Relaxed structures: MoTe2 on HfNBr

In the stack, the two sheets are strained by up to about 3% to share a cell.

The stack (Br14Hf14Mo7N14Te14), relaxed in r2SCAN+rVV10:
63
Lattice="9.4527 0 0 4.7264 8.1863 0 0 0 27.8318" pbc="T T F"
Br 2.026 0.39 6.98
Br 8.102 1.56 6.98
Br 4.726 2.729 6.981
Br 10.803 3.898 6.981
Br 7.427 5.068 6.981
Br 4.051 6.237 6.98
Br 10.128 7.406 6.981
Hf 0 0 8.96
Hf 6.077 1.169 8.959
Hf 2.7 2.339 8.96
Hf 8.778 3.509 8.959
Hf 5.402 4.678 8.96
Hf 11.478 5.847 8.959
Hf 8.103 7.017 8.96
N 4.051 0.78 9.4
N 10.127 1.949 9.4
N 6.752 3.119 9.4
N 3.376 4.288 9.4
N 9.453 5.458 9.399
N 6.077 6.628 9.4
N 12.154 7.796 9.4
N 0 0 11.126
N 6.077 1.169 11.124
N 2.699 2.339 11.124
N 8.778 3.51 11.125
N 5.402 4.678 11.125
N 11.478 5.846 11.125
N 8.104 7.016 11.125
Hf 4.051 0.78 11.563
Hf 10.127 1.95 11.565
Hf 6.752 3.119 11.563
Hf 3.376 4.288 11.564
Hf 9.453 5.458 11.565
Hf 6.077 6.627 11.566
Hf 12.153 7.796 11.565
Br 2.027 0.385 13.548
Br 8.104 1.566 13.543
Br 4.722 2.726 13.532
Br 7.423 5.071 13.548
Br 4.049 6.237 13.55
Br 10.135 7.407 13.543
Br 10.802 3.895 13.551
Te 11.788 5.239 17.25
Te 5.714 6.407 17.249
Te 7.734 0.555 17.255
Te 1.659 1.734 17.252
Te 5.04 2.901 17.264
Te 8.416 4.065 17.251
Te 9.082 7.577 17.255
Mo 0.31 0.169 19.036
Mo 3.684 1.34 19.039
Mo 7.065 2.508 19.04
Mo 10.439 3.68 19.038
Mo 4.361 4.851 19.038
Mo 7.736 6.015 19.037
Mo 11.111 7.185 19.038
Te 7.737 0.559 20.821
Te 1.659 1.729 20.821
Te 5.037 2.899 20.822
Te 8.413 4.069 20.822
Te 11.788 5.238 20.822
Te 5.712 6.407 20.821
Te 9.087 7.576 20.822
